Relaxed structures from a DFT study of the etch step HF(g) → F (on 1 Hf) + H (on 1 O) (HF splitting its H-F bond, starting over Hf and O) on hydroxylated monoclinic HfO2(-111), with 2.3 terminal OH, 2.3 bridging OH and 2.3 H2O per nm²

They can include metastable forms and reference structures, such as a clean host or a free molecule. Learned potentials proposed many of the starting structures, and made any amorphous part.

A slab (FH25Hf36O84), relaxed in r2SCAN+rVV10 with the first 54 atoms held:
146
Lattice="11.8704 0 0 -4.9449 11.0328 0 0 0 25" pbc="T T F"
H 5.781 0.335 6.001
H 0.175 4.016 6.002
H 6.436 7.677 6
H 2.74 1.61 6.149
H 3.403 8.965 6.148
O 3.085 2.509 6.249
H 2.27 3.106 6.204
H 9.008 5.277 6.155
H 8.532 6.772 6.205
O 3.746 9.864 6.249
H 2.931 10.46 6.204
O -2.521 6.178 6.25
O 6.57 0.337 6.549
O 7.226 7.679 6.548
O 0.965 4.016 6.55
H 7.351 2.435 6.778
H 1.745 6.111 6.779
H -3.86 9.795 6.774
O 7.866 3.129 7.224
O 2.26 6.805 7.224
O -3.345 10.486 7.223
O 10.631 0.476 7.784
O 5.025 4.154 7.785
O -0.58 7.831 7.784
O 4.208 0.469 7.934
O -1.397 4.146 7.936
O 4.867 7.824 7.936
Hf 9.511 2.274 8.338
Hf 3.906 5.952 8.338
Hf -1.699 9.63 8.337
Hf 3.778 2.548 8.42
Hf -1.828 6.225 8.42
Hf 4.438 9.903 8.42
O 8.237 0.675 8.486
O 2.632 4.353 8.487
O -2.974 8.031 8.483
Hf 6.253 0.118 8.598
O 1.75 1.951 8.561
Hf 0.649 3.796 8.598
O 8.016 5.628 8.565
Hf 6.913 7.473 8.598
O 2.41 9.307 8.561
Hf 0.501 0.396 8.899
Hf 6.766 4.074 8.9
Hf 1.161 7.751 8.899
O 5.815 2.093 9.198
O 0.21 5.771 9.199
O 6.476 9.449 9.198
O -0.583 2.231 9.48
O 5.682 5.909 9.48
O 0.077 9.586 9.479
O 8.479 3.11 9.806
O 2.873 6.789 9.806
O -2.731 10.466 9.805
O 3.737 2.846 10.458
O -1.868 6.524 10.459
O 4.398 10.205 10.462
O 6.621 0.161 10.841
O 1.011 3.836 10.838
O 7.28 7.512 10.839
O 0.205 0.293 11.021
O 6.472 3.968 11.023
O 0.867 7.651 11.022
Hf 5.462 1.994 11.362
Hf -0.145 5.673 11.359
Hf 6.122 9.347 11.36
O 4.203 0.415 11.603
Hf -0.264 2.292 11.619
O -1.399 4.091 11.619
Hf 6.002 5.966 11.617
O 4.867 7.767 11.603
Hf 0.396 9.651 11.616
O 9.647 1.68 11.811
Hf 8.509 3.477 11.817
O 4.042 5.36 11.81
Hf 2.905 7.163 11.808
O -1.564 9.041 11.814
Hf -2.703 10.842 11.81
Hf 8.396 0.102 12.048
Hf 2.788 3.778 12.037
Hf -2.817 7.459 12.038
O 1.764 1.806 12.403
O 8.043 5.473 12.405
O 2.435 9.165 12.402
O 7.231 1.935 12.578
O 1.627 5.614 12.565
O -3.979 9.294 12.57
O 4.51 2.927 12.938
O -1.089 6.613 12.935
O 5.177 10.274 12.946
O -0.269 2.625 13.639
O 6.02 6.317 13.627
O 0.417 10.014 13.626
O 3.23 7.208 13.93
O -2.382 10.897 13.943
O 8.843 3.514 13.967
O 8.068 0.018 14.211
O 2.43 3.681 14.186
O -3.171 7.359 14.184
Hf 1.471 1.7 14.535
Hf 7.748 5.377 14.527
Hf 2.139 9.058 14.52
Hf 7.57 1.973 14.829
Hf 2 5.652 14.794
Hf -3.609 9.321 14.809
O 0.236 0.13 14.893
O 5.603 1.419 14.892
O 6.494 3.823 14.853
O 0.008 5.112 14.879
O 0.9 7.504 14.85
O 6.274 8.756 14.897
Hf 4.46 3.231 14.975
Hf -1.135 6.925 14.968
Hf 5.152 10.534 14.988
Hf -1.241 3.55 15.1
Hf 4.993 7.165 15.097
Hf -0.614 10.863 15.093
O 4.032 5.299 15.479
O -1.561 8.983 15.47
O 3.22 1.626 15.628
O 9.652 1.622 15.577
O -2.374 5.32 15.623
O 3.876 8.95 15.611
O 0.408 2.696 16.165
O 6.659 6.332 16.19
O 1.047 10.016 16.191
H 7.172 7.035 16.63
H 0.916 3.365 16.655
H 1.557 10.705 16.651
O 1.658 5.411 16.836
O -3.915 9.015 16.842
H 9.763 1.665 16.863
O 7.233 1.755 16.861
O 5.128 3.231 17.143
O -0.452 6.93 17.142
H 5.949 2.628 17.182
H 0.357 6.325 17.19
H 6.608 9.92 17.244
O 5.718 10.367 17.167
H 5.469 4.124 17.292
H -0.101 7.823 17.268
H 2.435 5.405 17.402
H -3.123 9.003 17.386
H 7.959 1.787 17.5
H 10.632 0.145 17.706
F 9.807 1.727 17.93

A slab (FH25Hf36O84), relaxed in r2SCAN+rVV10 with the first 54 atoms held:
146
Lattice="11.8704 0 0 -4.9449 11.0328 0 0 0 25" pbc="T T F"
H 5.781 0.335 6.001
H 0.175 4.016 6.002
H 6.436 7.677 6
H 2.74 1.61 6.149
H 3.403 8.965 6.148
O 3.085 2.509 6.249
H 2.27 3.106 6.204
H 9.008 5.277 6.155
H 8.532 6.772 6.205
O 3.746 9.864 6.249
H 2.931 10.46 6.204
O -2.521 6.178 6.25
O 6.57 0.337 6.549
O 7.226 7.679 6.548
O 0.965 4.016 6.55
H 7.351 2.435 6.778
H 1.745 6.111 6.779
H -3.86 9.795 6.774
O 7.866 3.129 7.224
O 2.26 6.805 7.224
O -3.345 10.486 7.223
O 10.631 0.476 7.784
O 5.025 4.154 7.785
O -0.58 7.831 7.784
O 4.208 0.469 7.934
O -1.397 4.146 7.936
O 4.867 7.824 7.936
Hf 9.511 2.274 8.338
Hf 3.906 5.952 8.338
Hf -1.699 9.63 8.337
Hf 3.778 2.548 8.42
Hf -1.828 6.225 8.42
Hf 4.438 9.903 8.42
O 8.237 0.675 8.486
O 2.632 4.353 8.487
O -2.974 8.031 8.483
Hf 6.253 0.118 8.598
O 1.75 1.951 8.561
Hf 0.649 3.796 8.598
O 8.016 5.628 8.565
Hf 6.913 7.473 8.598
O 2.41 9.307 8.561
Hf 0.501 0.396 8.899
Hf 6.766 4.074 8.9
Hf 1.161 7.751 8.899
O 5.815 2.093 9.198
O 0.21 5.771 9.199
O 6.476 9.449 9.198
O -0.583 2.231 9.48
O 5.682 5.909 9.48
O 0.077 9.586 9.479
O 8.479 3.11 9.806
O 2.873 6.789 9.806
O -2.731 10.466 9.805
O 3.743 2.859 10.459
O -1.863 6.537 10.459
O 4.401 10.213 10.457
O 6.62 0.163 10.837
O 1.018 3.839 10.84
O 7.283 7.523 10.836
O 0.205 0.294 11.023
O 6.469 3.973 11.023
O 0.865 7.65 11.023
Hf 6.126 9.348 11.349
Hf 5.462 1.995 11.361
Hf -0.143 5.673 11.36
O 4.204 0.41 11.579
Hf -0.265 2.297 11.623
O -1.401 4.092 11.587
Hf 6.003 5.974 11.617
O 4.862 7.77 11.58
Hf 0.394 9.652 11.62
O 9.65 1.685 11.828
Hf 8.508 3.49 11.809
O 4.051 5.358 11.84
Hf 2.905 7.165 11.808
O -1.558 9.041 11.834
Hf -2.699 10.845 11.811
Hf 8.385 0.109 12.037
Hf 2.791 3.775 12.044
Hf -2.816 7.459 12.042
O 1.77 1.806 12.396
O 8.042 5.49 12.391
O 2.428 9.166 12.39
O 7.234 1.942 12.567
O 1.631 5.616 12.57
O -3.977 9.3 12.578
O -1.1 6.588 12.942
O 5.164 10.263 12.93
O 4.49 2.868 12.952
O -0.23 2.683 13.633
O 6.046 6.387 13.617
O 0.431 10.053 13.639
O 8.857 3.56 13.94
O 3.241 7.241 13.935
O -2.352 10.913 13.944
O 8.032 0.013 14.193
O 2.439 3.686 14.199
O -3.166 7.371 14.197
Hf 1.497 1.714 14.521
Hf 7.753 5.387 14.515
Hf 2.153 9.063 14.516
O 6.471 3.843 14.693
O 0.242 0.154 14.826
Hf 7.623 2.01 14.807
Hf 1.996 5.658 14.797
O 0.893 7.501 14.796
Hf -3.598 9.344 14.802
O 0.014 5.095 14.941
O 6.293 8.78 14.945
Hf 5.142 10.589 14.932
Hf 4.487 3.242 14.986
Hf -1.13 6.91 14.975
O 5.661 1.424 15.054
Hf -1.268 3.509 15.114
Hf 5.002 7.196 15.087
Hf -0.592 10.871 15.124
O 9.677 1.585 15.422
O 4.041 5.321 15.454
O -1.577 8.996 15.491
O 3.232 1.629 15.64
O -2.377 5.321 15.628
O 3.893 8.995 15.634
O 0.384 2.632 16.212
O 6.632 6.294 16.196
O 1.037 9.915 16.213
H 0.902 3.315 16.67
H 7.159 6.938 16.692
O 7.537 2.5 16.806
H 1.609 10.395 16.827
O 1.699 5.48 16.852
O -3.953 9.251 16.879
H 6.146 2.999 17.136
O 5.207 3.422 17.111
O -0.417 6.991 17.137
H 11.143 0.534 17.194
H 5.379 4.371 17.202
H 0.397 6.395 17.192
H -0.071 7.894 17.204
H 6.696 10.041 17.191
O 5.847 10.662 17.169
H 8.023 1.942 17.421
H 2.489 5.485 17.398
H -3.189 9.287 17.46
H 4.341 10.72 17.793
F 3.434 10.96 17.988

A slab (FH25Hf36O84), relaxed in r2SCAN+rVV10 with the first 54 atoms held:
146
Lattice="11.8704 0 0 -4.9449 11.0328 0 0 0 25" pbc="T T F"
H 5.781 0.335 6.001
H 0.175 4.016 6.002
H 6.436 7.677 6
H 2.74 1.61 6.149
H 3.403 8.965 6.148
O 3.085 2.509 6.249
H 2.27 3.106 6.204
H 9.008 5.277 6.155
H 8.532 6.772 6.205
O 3.746 9.864 6.249
H 2.931 10.46 6.204
O -2.521 6.178 6.25
O 6.57 0.337 6.549
O 7.226 7.679 6.548
O 0.965 4.016 6.55
H 7.351 2.435 6.778
H 1.745 6.111 6.779
H -3.86 9.795 6.774
O 7.866 3.129 7.224
O 2.26 6.805 7.224
O -3.345 10.486 7.223
O 10.631 0.476 7.784
O 5.025 4.154 7.785
O -0.58 7.831 7.784
O 4.208 0.469 7.934
O -1.397 4.146 7.936
O 4.867 7.824 7.936
Hf 9.511 2.274 8.338
Hf 3.906 5.952 8.338
Hf -1.699 9.63 8.337
Hf 3.778 2.548 8.42
Hf -1.828 6.225 8.42
Hf 4.438 9.903 8.42
O 8.237 0.675 8.486
O 2.632 4.353 8.487
O -2.974 8.031 8.483
Hf 6.253 0.118 8.598
O 1.75 1.951 8.561
Hf 0.649 3.796 8.598
O 8.016 5.628 8.565
Hf 6.913 7.473 8.598
O 2.41 9.307 8.561
Hf 0.501 0.396 8.899
Hf 6.766 4.074 8.9
Hf 1.161 7.751 8.899
O 5.815 2.093 9.198
O 0.21 5.771 9.199
O 6.476 9.449 9.198
O -0.583 2.231 9.48
O 5.682 5.909 9.48
O 0.077 9.586 9.479
O 8.479 3.11 9.806
O 2.873 6.789 9.806
O -2.731 10.466 9.805
O 3.738 2.849 10.46
O -1.866 6.53 10.461
O 4.399 10.202 10.459
O 6.617 0.159 10.837
O 1.015 3.841 10.84
O 7.281 7.519 10.839
O 0.205 0.292 11.023
O 6.47 3.971 11.022
O 0.864 7.647 11.021
Hf 5.461 1.995 11.361
Hf -0.144 5.673 11.362
Hf 6.124 9.347 11.354
O 4.205 0.413 11.607
Hf -0.264 2.295 11.622
O -1.4 4.092 11.597
Hf 6.002 5.969 11.616
O 4.866 7.768 11.602
Hf 0.394 9.646 11.62
O 9.649 1.68 11.818
Hf 8.512 3.484 11.811
O 4.043 5.362 11.819
Hf 2.904 7.163 11.809
O -1.566 9.04 11.817
Hf -2.701 10.843 11.811
Hf 8.388 0.101 12.036
Hf 2.789 3.778 12.043
Hf -2.816 7.456 12.043
O 1.771 1.806 12.4
O 8.04 5.484 12.394
O 2.428 9.159 12.396
O 7.235 1.936 12.565
O 1.629 5.619 12.575
O -3.979 9.295 12.579
O 4.511 2.918 12.942
O -1.094 6.603 12.944
O 5.17 10.27 12.936
O -0.24 2.663 13.631
O 6.027 6.326 13.628
O 0.409 9.994 13.635
O 8.841 3.551 13.943
O 3.233 7.232 13.946
O -2.381 10.899 13.945
O 2.437 3.681 14.191
O -3.172 7.358 14.2
O 3.083 11.022 14.182
Hf 1.48 1.711 14.534
Hf 7.755 5.372 14.52
Hf 2.145 9.06 14.528
Hf 7.606 1.967 14.803
O 6.501 3.818 14.831
Hf 1.991 5.649 14.807
Hf -3.61 9.332 14.801
O 0.228 0.145 14.873
O 5.616 1.409 14.918
O 0.005 5.099 14.912
O 0.896 7.502 14.863
O 6.282 8.76 14.916
Hf 5.143 10.593 14.948
Hf 4.479 3.225 14.977
Hf -1.134 6.903 14.981
Hf -1.264 3.5 15.117
Hf 4.998 7.175 15.089
Hf -0.611 10.86 15.1
O 9.656 1.598 15.405
O 4.039 5.303 15.476
O -1.586 8.982 15.497
O 3.226 1.626 15.633
O 9.489 5.304 15.639
O 3.886 8.987 15.663
O 0.409 2.671 16.178
O 6.641 6.306 16.205
O 1.046 10.011 16.205
H 1.558 10.714 16.641
H 0.912 3.355 16.652
H 7.171 6.966 16.675
O 7.328 1.783 16.843
O 1.676 5.414 16.852
O -3.964 9.239 16.88
O 5.188 3.251 17.143
H 6.014 2.663 17.182
H 0.36 6.33 17.209
O -0.451 6.928 17.16
H 6.706 10.007 17.174
O 5.761 10.489 17.187
H 5.523 4.152 17.257
H -0.107 7.826 17.271
H 8.114 1.816 17.407
H 2.466 5.396 17.4
H -3.201 9.312 17.459
H 5.154 9.87 17.612
H 10.307 0.998 17.831
F 9.873 1.705 18.293

A slab (FH25Hf36O84), relaxed in r2SCAN+rVV10 with the first 54 atoms held:
146
Lattice="11.8704 0 0 -4.9449 11.0328 0 0 0 25" pbc="T T F"
H 5.781 0.335 6.001
H 0.175 4.016 6.002
H 6.436 7.677 6
H 2.74 1.61 6.149
H 3.403 8.965 6.148
O 3.085 2.509 6.249
H 2.27 3.106 6.204
H 9.008 5.277 6.155
H 8.532 6.772 6.205
O 3.746 9.864 6.249
H 2.931 10.46 6.204
O -2.521 6.178 6.25
O 6.57 0.337 6.549
O 7.226 7.679 6.548
O 0.965 4.016 6.55
H 7.351 2.435 6.778
H 1.745 6.111 6.779
H -3.86 9.795 6.774
O 7.866 3.129 7.224
O 2.26 6.805 7.224
O -3.345 10.486 7.223
O 10.631 0.476 7.784
O 5.025 4.154 7.785
O -0.58 7.831 7.784
O 4.208 0.469 7.934
O -1.397 4.146 7.936
O 4.867 7.824 7.936
Hf 9.511 2.274 8.338
Hf 3.906 5.952 8.338
Hf -1.699 9.63 8.337
Hf 3.778 2.548 8.42
Hf -1.828 6.225 8.42
Hf 4.438 9.903 8.42
O 8.237 0.675 8.486
O 2.632 4.353 8.487
O -2.974 8.031 8.483
Hf 6.253 0.118 8.598
O 1.75 1.951 8.561
Hf 0.649 3.796 8.598
O 8.016 5.628 8.565
Hf 6.913 7.473 8.598
O 2.41 9.307 8.561
Hf 0.501 0.396 8.899
Hf 6.766 4.074 8.9
Hf 1.161 7.751 8.899
O 5.815 2.093 9.198
O 0.21 5.771 9.199
O 6.476 9.449 9.198
O -0.583 2.231 9.48
O 5.682 5.909 9.48
O 0.077 9.586 9.479
O 8.479 3.11 9.806
O 2.873 6.789 9.806
O -2.731 10.466 9.805
O 3.744 2.863 10.458
O -1.861 6.529 10.451
O 4.4 10.212 10.455
O 6.623 0.168 10.836
O 1.009 3.842 10.85
O 7.285 7.51 10.833
O 0.201 0.301 11.025
O 6.472 3.967 11.025
O 0.866 7.654 11.02
Hf 6.133 9.341 11.335
Hf 5.459 1.996 11.354
Hf -0.141 5.672 11.357
O 4.198 0.413 11.558
O -1.403 4.088 11.609
Hf 6.002 5.963 11.615
O 4.868 7.765 11.576
Hf 0.393 9.654 11.613
Hf -0.27 2.308 11.675
O 9.647 1.678 11.844
Hf 8.518 3.477 11.825
O 4.048 5.357 11.831
Hf 2.907 7.168 11.801
O -1.555 9.044 11.841
Hf -2.707 10.858 11.8
Hf 8.385 0.103 12.034
Hf 2.783 3.779 12.042
Hf -2.812 7.461 12.023
O 1.761 1.819 12.39
O 8.05 5.468 12.397
O 2.436 9.17 12.388
O 7.23 1.942 12.581
O 1.631 5.626 12.565
O -3.98 9.308 12.552
O 4.488 2.862 12.947
O -1.107 6.571 12.927
O 5.17 10.245 12.915
O 6.033 6.345 13.615
O 0.455 10.113 13.612
O -0.257 2.661 13.704
O 3.256 7.238 13.925
O -2.375 10.918 13.919
O 8.884 3.523 14.036
O -3.169 7.393 14.145
O 8.076 0.022 14.197
O 2.435 3.705 14.186
Hf 1.465 1.714 14.522
Hf 7.758 5.388 14.505
Hf 2.149 9.073 14.502
O 0.868 7.552 14.642
O 6.471 3.837 14.707
Hf 7.568 2.003 14.809
Hf 2.012 5.697 14.785
Hf -3.598 9.331 14.777
O 0.243 0.1 14.891
Hf -1.128 6.98 14.946
O 6.29 8.713 14.875
Hf 5.181 10.464 14.914
Hf 4.465 3.241 14.97
O 0.051 5.175 15.045
O 5.657 1.428 15.05
Hf 4.99 7.14 15.094
Hf -0.62 10.887 15.082
Hf -1.234 3.652 15.292
O 4.055 5.271 15.435
O 9.691 1.478 15.539
O -1.579 9.034 15.457
O 3.235 1.622 15.619
O -2.38 5.446 15.581
O 3.891 8.961 15.642
O 0.52 2.672 16.132
O 6.645 6.292 16.197
O 1.005 9.933 16.197
H 9.8 1.532 16.5
H 7.179 6.976 16.638
O 1.96 6.258 16.774
O -3.939 9.04 16.833
H 1.521 10.531 16.751
O 7.469 2.224 16.858
H 0.548 2.455 17.065
H 6.093 2.899 17.145
O 5.192 3.382 17.115
H 0.522 6.752 17.131
O -0.391 7.195 17.08
H -0.182 8.141 17.119
F 10.077 3.354 17.193
H 5.421 4.318 17.201
H 6.659 9.895 17.176
O 5.77 10.4 17.165
H 8.207 2.638 17.327
H 2.558 5.821 17.383
H -3.158 9.057 17.392
H 5.144 9.842 17.639

A slab (FH25Hf36O84), relaxed in r2SCAN+rVV10 with the first 54 atoms held:
146
Lattice="11.8704 0 0 -4.9449 11.0328 0 0 0 25" pbc="T T F"
H 5.781 0.335 6.001
H 0.175 4.016 6.002
H 6.436 7.677 6
H 2.74 1.61 6.149
H 3.403 8.965 6.148
O 3.085 2.509 6.249
H 2.27 3.106 6.204
H 9.008 5.277 6.155
H 8.532 6.772 6.205
O 3.746 9.864 6.249
H 2.931 10.46 6.204
O -2.521 6.178 6.25
O 6.57 0.337 6.549
O 7.226 7.679 6.548
O 0.965 4.016 6.55
H 7.351 2.435 6.778
H 1.745 6.111 6.779
H -3.86 9.795 6.774
O 7.866 3.129 7.224
O 2.26 6.805 7.224
O -3.345 10.486 7.223
O 10.631 0.476 7.784
O 5.025 4.154 7.785
O -0.58 7.831 7.784
O 4.208 0.469 7.934
O -1.397 4.146 7.936
O 4.867 7.824 7.936
Hf 9.511 2.274 8.338
Hf 3.906 5.952 8.338
Hf -1.699 9.63 8.337
Hf 3.778 2.548 8.42
Hf -1.828 6.225 8.42
Hf 4.438 9.903 8.42
O 8.237 0.675 8.486
O 2.632 4.353 8.487
O -2.974 8.031 8.483
Hf 6.253 0.118 8.598
O 1.75 1.951 8.561
Hf 0.649 3.796 8.598
O 8.016 5.628 8.565
Hf 6.913 7.473 8.598
O 2.41 9.307 8.561
Hf 0.501 0.396 8.899
Hf 6.766 4.074 8.9
Hf 1.161 7.751 8.899
O 5.815 2.093 9.198
O 0.21 5.771 9.199
O 6.476 9.449 9.198
O -0.583 2.231 9.48
O 5.682 5.909 9.48
O 0.077 9.586 9.479
O 8.479 3.11 9.806
O 2.873 6.789 9.806
O -2.731 10.466 9.805
O 3.751 2.858 10.458
O -1.875 6.507 10.455
O 4.398 10.214 10.457
O 6.627 0.177 10.85
O 1.011 3.836 10.84
O 7.271 7.513 10.831
O 0.199 0.292 11.022
O 6.469 3.969 11.018
O 0.861 7.643 11.019
Hf 5.466 2.001 11.363
Hf -0.147 5.67 11.361
Hf 6.118 9.347 11.352
O 4.211 0.41 11.578
Hf -0.257 2.288 11.644
O -1.392 4.085 11.633
Hf 5.991 5.967 11.607
O 4.855 7.765 11.595
Hf 0.398 9.652 11.612
O 9.649 1.694 11.845
Hf 8.523 3.498 11.818
O 4.036 5.352 11.824
Hf 2.896 7.154 11.808
O -1.556 9.034 11.806
Hf -2.696 10.837 11.799
Hf 8.394 0.107 12.046
Hf 2.782 3.767 12.039
Hf -2.82 7.462 12.021
O 1.799 1.797 12.361
O 8.014 5.482 12.394
O 2.429 9.154 12.379
O 7.259 1.977 12.59
O 1.609 5.603 12.579
O -3.978 9.295 12.552
O -1.095 6.606 12.934
O 5.158 10.259 12.928
O 4.494 2.879 12.951
O 5.997 6.341 13.624
O 0.421 10.032 13.623
O -0.205 2.578 13.661
O 3.194 7.21 13.938
O -2.347 10.887 13.925
O 8.896 3.682 14.087
O -3.17 7.366 14.137
O 2.414 3.668 14.187
O 3.054 11.015 14.181
Hf 1.519 1.658 14.494
Hf 7.668 5.426 14.512
Hf 2.143 9.059 14.499
O 6.465 3.843 14.727
O 0.251 0.096 14.825
Hf 7.627 1.996 14.807
Hf 1.94 5.625 14.803
O 0.872 7.5 14.798
Hf -3.626 9.317 14.794
O 6.267 8.729 14.896
O 5.667 1.419 15.014
Hf 4.473 3.236 14.98
O -0.117 5.103 14.999
Hf -1.121 6.995 14.958
Hf 5.133 10.549 14.953
Hf 4.945 7.184 15.098
Hf -0.592 10.875 15.103
Hf -1.216 3.383 15.229
O 9.659 1.513 15.338
O 3.992 5.294 15.451
O -1.571 9.004 15.475
O 3.257 1.613 15.625
O 3.863 8.965 15.633
O 9.271 5.72 15.892
O 0.516 2.513 16.173
O 6.544 6.306 16.218
O 1.025 9.937 16.205
H 9.452 5.201 16.699
H 7.091 6.983 16.655
H 1.563 10.547 16.727
O 7.447 2.149 16.847
H 0.961 3.114 16.784
O -3.942 9.042 16.834
O 1.678 5.525 16.852
O 5.208 3.377 17.116
F 10.021 3.629 17.132
O -0.428 7.019 17.144
O 5.805 10.567 17.135
H 6.101 2.881 17.156
H 5.443 4.312 17.211
H 0.382 6.417 17.199
H -0.081 7.916 17.248
H 6.626 9.984 17.187
H 11.061 0.435 17.298
H 8.252 2.364 17.333
H 2.474 5.52 17.389
H -3.152 9.027 17.383

A slab (FH25Hf36O84), relaxed in r2SCAN+rVV10 with the first 54 atoms held:
146
Lattice="11.8704 0 0 -4.9449 11.0328 0 0 0 25" pbc="T T F"
H 5.781 0.335 6.001
H 0.175 4.016 6.002
H 6.436 7.677 6
H 2.74 1.61 6.149
H 3.403 8.965 6.148
O 3.085 2.509 6.249
H 2.27 3.106 6.204
H 9.008 5.277 6.155
H 8.532 6.772 6.205
O 3.746 9.864 6.249
H 2.931 10.46 6.204
O -2.521 6.178 6.25
O 6.57 0.337 6.549
O 7.226 7.679 6.548
O 0.965 4.016 6.55
H 7.351 2.435 6.778
H 1.745 6.111 6.779
H -3.86 9.795 6.774
O 7.866 3.129 7.224
O 2.26 6.805 7.224
O -3.345 10.486 7.223
O 10.631 0.476 7.784
O 5.025 4.154 7.785
O -0.58 7.831 7.784
O 4.208 0.469 7.934
O -1.397 4.146 7.936
O 4.867 7.824 7.936
Hf 9.511 2.274 8.338
Hf 3.906 5.952 8.338
Hf -1.699 9.63 8.337
Hf 3.778 2.548 8.42
Hf -1.828 6.225 8.42
Hf 4.438 9.903 8.42
O 8.237 0.675 8.486
O 2.632 4.353 8.487
O -2.974 8.031 8.483
Hf 6.253 0.118 8.598
O 1.75 1.951 8.561
Hf 0.649 3.796 8.598
O 8.016 5.628 8.565
Hf 6.913 7.473 8.598
O 2.41 9.307 8.561
Hf 0.501 0.396 8.899
Hf 6.766 4.074 8.9
Hf 1.161 7.751 8.899
O 5.815 2.093 9.198
O 0.21 5.771 9.199
O 6.476 9.449 9.198
O -0.583 2.231 9.48
O 5.682 5.909 9.48
O 0.077 9.586 9.479
O 8.479 3.11 9.806
O 2.873 6.789 9.806
O -2.731 10.466 9.805
O 3.743 2.862 10.457
O -1.863 6.522 10.451
O 4.399 10.21 10.457
O 6.623 0.167 10.838
O 1.007 3.839 10.848
O 7.284 7.511 10.831
O 0.2 0.3 11.026
O 6.471 3.966 11.024
O 0.867 7.653 11.02
Hf 6.131 9.343 11.339
Hf 5.457 1.996 11.355
Hf -0.139 5.671 11.357
O 4.2 0.413 11.563
O -1.401 4.089 11.624
Hf 6.003 5.964 11.611
O 4.866 7.765 11.577
Hf 0.393 9.654 11.612
Hf -0.273 2.304 11.675
O 9.642 1.677 11.833
Hf 8.517 3.477 11.824
O 4.05 5.356 11.83
Hf 2.907 7.163 11.804
O -1.557 9.046 11.827
Hf -2.706 10.856 11.801
Hf 8.387 0.1 12.037
Hf 2.783 3.779 12.039
Hf -2.811 7.463 12.019
O 1.762 1.819 12.39
O 8.052 5.469 12.394
O 2.435 9.166 12.39
O 7.227 1.942 12.581
O 1.63 5.62 12.564
O -3.978 9.306 12.551
O 4.484 2.864 12.947
O -1.09 6.598 12.923
O 5.169 10.246 12.924
O 6.036 6.357 13.608
O 0.449 10.09 13.62
O -0.28 2.619 13.706
O 3.248 7.227 13.928
O -2.36 10.91 13.918
O 8.875 3.518 14.033
O -3.168 7.391 14.136
O 8.072 0.022 14.2
O 2.434 3.701 14.189
Hf 1.465 1.709 14.513
Hf 7.754 5.392 14.503
Hf 2.152 9.069 14.502
O 6.458 3.844 14.694
O 0.892 7.534 14.731
Hf 7.555 2.005 14.799
Hf 2.004 5.675 14.8
Hf -3.591 9.324 14.777
O 0.252 0.099 14.852
Hf -1.129 6.971 14.944
O 6.291 8.726 14.891
Hf 5.177 10.462 14.932
O 5.646 1.432 15.044
Hf 4.46 3.247 14.973
O 0.029 5.148 14.985
Hf 4.998 7.146 15.09
Hf -0.619 10.88 15.091
Hf -1.247 3.638 15.284
O 4.045 5.298 15.458
O -1.568 9.023 15.458
O 9.672 1.479 15.556
O 3.23 1.626 15.62
O -2.382 5.445 15.569
O 3.893 8.951 15.633
O 0.488 2.607 16.16
O 6.652 6.299 16.185
O 1.019 9.935 16.199
H 9.666 1.594 16.518
H 7.178 6.996 16.62
O 7.459 2.264 16.846
O 1.77 5.752 16.85
O -3.925 8.953 16.815
H 1.539 10.514 16.768
H 0.94 3.074 16.87
H 6.088 2.911 17.135
O 5.176 3.379 17.11
O -0.418 7.11 17.101
H -0.099 8.024 17.15
F 10.026 3.378 17.182
H 5.383 4.318 17.219
H 0.42 6.548 17.18
H 6.644 9.846 17.182
O 5.879 10.509 17.155
H 11.278 0.321 17.283
H 8.176 2.712 17.317
H 2.547 5.725 17.412
H -3.144 8.937 17.375
